Relaxed structures from a DFT study of a vacancy of C next to a vacancy of C in SiC (P63mc); 4H polytype, on the C site with 4 Si at 1.89 Å

They can include metastable forms, forms that only their symmetry keeps from distorting, and reference structures, such as a clean host or a free molecule. Many lattices were held, and may come from another functional. Learned potentials proposed many of the starting structures, and made any amorphous part.

A supercell with the defect (78 C and 80 Si atoms), relaxed in r2SCAN:
158
Lattice="-6.1558 10.6622 0 7.6948 -2.6655 -10.0772 -12.3116 -5.3311 0" pbc="T T T"
Si -3.113 -5.355 -10.06
Si -0.013 -5.343 -10.067
Si -1.548 -2.682 -10.072
Si 1.543 -2.673 -10.074
Si 7.54 -2.695 -10.059
Si -7.748 2.652 -10.051
Si -4.637 2.662 -10.073
C -3.116 -5.36 -8.172
C -6.182 -5.248 -8.196
C -4.616 -2.653 -8.188
C -1.535 -2.684 -8.185
C 1.586 -2.681 -8.187
C -7.705 -2.649 -8.193
C 4.731 -2.623 -8.221
C -9.258 -0.028 -8.195
C -6.173 0.004 -8.187
C -3.08 -0.001 -8.188
C 0.002 -0.025 -8.191
C 3.075 0.005 -8.195
C -7.775 2.646 -8.163
C -1.533 2.643 -8.201
C 1.525 2.642 -8.203
C -4.633 2.667 -8.185
C -6.159 5.319 -8.18
C -3.027 5.338 -8.204
Si -11.679 2.322 -7.777
Si -3.089 -3.567 -7.552
Si 0.023 -3.563 -7.558
Si -6.167 -3.517 -7.556
Si -7.71 -0.893 -7.553
Si -4.625 -0.882 -7.558
Si -1.542 -0.903 -7.56
Si 1.554 -0.901 -7.562
Si 4.637 -0.866 -7.572
Si 0 1.743 -7.562
Si -3.094 1.771 -7.558
Si 3.087 1.773 -7.557
Si -4.608 4.443 -7.555
Si -1.536 4.394 -7.579
Si 1.558 4.388 -7.563
Si -2.963 7.13 -7.573
Si -4.706 -6.183 -7.485
Si -6.196 1.779 -7.549
Si -7.726 4.424 -7.542
Si -9.346 1.724 -7.449
C -7.682 -6.194 -5.669
C -9.234 -3.549 -5.663
C -6.157 -3.534 -5.655
C -3.072 -3.543 -5.658
C -10.772 -0.887 -5.684
C -7.697 -0.886 -5.659
C -4.618 -0.88 -5.665
C -1.536 -0.888 -5.668
C 1.548 -0.888 -5.669
C -12.225 1.833 -5.728
C -6.147 1.784 -5.657
C -3.067 1.785 -5.67
C 0.005 1.77 -5.674
C -4.598 4.451 -5.667
C -1.498 4.466 -5.706
C -6.139 7.11 -5.665
C -3.035 7.122 -5.682
C -9.197 1.766 -5.576
C -7.694 4.444 -5.647
C -10.762 4.497 -5.591
Si -12.277 0.069 -5.095
Si -13.787 2.681 -5.087
Si -1.521 2.677 -5.061
Si -3.055 5.353 -5.064
Si -4.588 7.997 -5.056
Si -9.227 -5.328 -5.037
Si -6.154 -5.307 -5.013
Si -7.696 -2.66 -5.029
Si -4.614 -2.656 -5.035
Si -1.53 -2.664 -5.05
Si -9.221 0.001 -5.013
Si -6.156 0.005 -5.037
Si -3.076 0.001 -5.049
Si 0.006 -0.007 -5.046
Si -10.746 2.692 -5.008
Si -7.677 2.665 -5.012
Si -4.606 2.671 -5.042
Si 1.536 2.659 -5.039
Si -6.147 5.333 -5.042
Si -9.224 5.352 -5.015
C -12.304 0.017 -3.183
C -3.083 -0.003 -3.165
C -0.01 -0.007 -3.16
C -13.835 2.674 -3.171
C -4.611 2.666 -3.156
C -1.535 2.684 -3.182
C -3.064 5.336 -3.172
C -7.693 7.99 -3.16
C -4.605 7.994 -3.166
C -9.245 -5.328 -3.141
C -10.78 -2.672 -3.148
C -7.701 -2.667 -3.138
C -4.614 -2.663 -3.141
C -9.24 -0.016 -3.131
C -6.159 -0.003 -3.149
C -10.762 2.677 -3.121
C -7.685 2.665 -3.128
C -12.322 5.342 -3.127
C -9.226 5.336 -3.127
C -6.149 5.329 -3.149
Si -1.551 0.905 -2.555
Si -10.798 -4.455 -2.5
Si -7.709 -4.444 -2.5
Si -12.312 -1.762 -2.536
Si -9.243 -1.789 -2.502
Si -6.159 -1.78 -2.514
Si -3.069 -1.777 -2.529
Si -13.839 0.9 -2.538
Si -10.772 0.893 -2.516
Si -7.696 0.881 -2.511
Si -4.619 0.888 -2.524
Si -6.148 3.549 -2.516
Si -15.381 3.553 -2.529
Si -12.309 3.558 -2.512
Si -9.225 3.554 -2.506
Si -3.073 3.561 -2.534
Si -10.775 6.22 -2.511
Si -7.688 6.216 -2.526
Si -4.607 6.22 -2.532
Si -6.153 8.873 -2.543
C -1.59 0.928 -0.699
C -10.842 -4.474 -0.582
C -12.319 -1.77 -0.636
C -9.254 -1.8 -0.607
C -6.16 -1.788 -0.618
C -13.852 0.893 -0.634
C -10.775 0.884 -0.62
C -7.699 0.872 -0.617
C -4.627 0.884 -0.635
C -15.402 3.548 -0.626
C -9.233 3.543 -0.615
C -6.157 3.543 -0.625
C -12.319 3.553 -0.616
C -3.086 3.565 -0.638
C -13.884 6.208 -0.603
C -10.78 6.214 -0.617
C -7.699 6.197 -0.617
C -4.62 6.216 -0.633
C -9.226 8.886 -0.605
C -6.171 8.852 -0.645
Si -7.696 7.966 -0.062
Si -12.316 0.002 -0.002
Si -3.074 0.029 -0.002
Si -7.695 2.65 0
Si -13.861 2.666 -0.001
Si -10.779 2.66 0
Si -4.615 2.662 -0.005
Si -1.549 2.684 -0.009
Si -9.246 5.311 -0.009
Si -6.148 5.312 -0.012
Si -3.079 5.336 -0.007
Si -10.774 7.992 -0.007
Si -4.625 7.991 -0.006
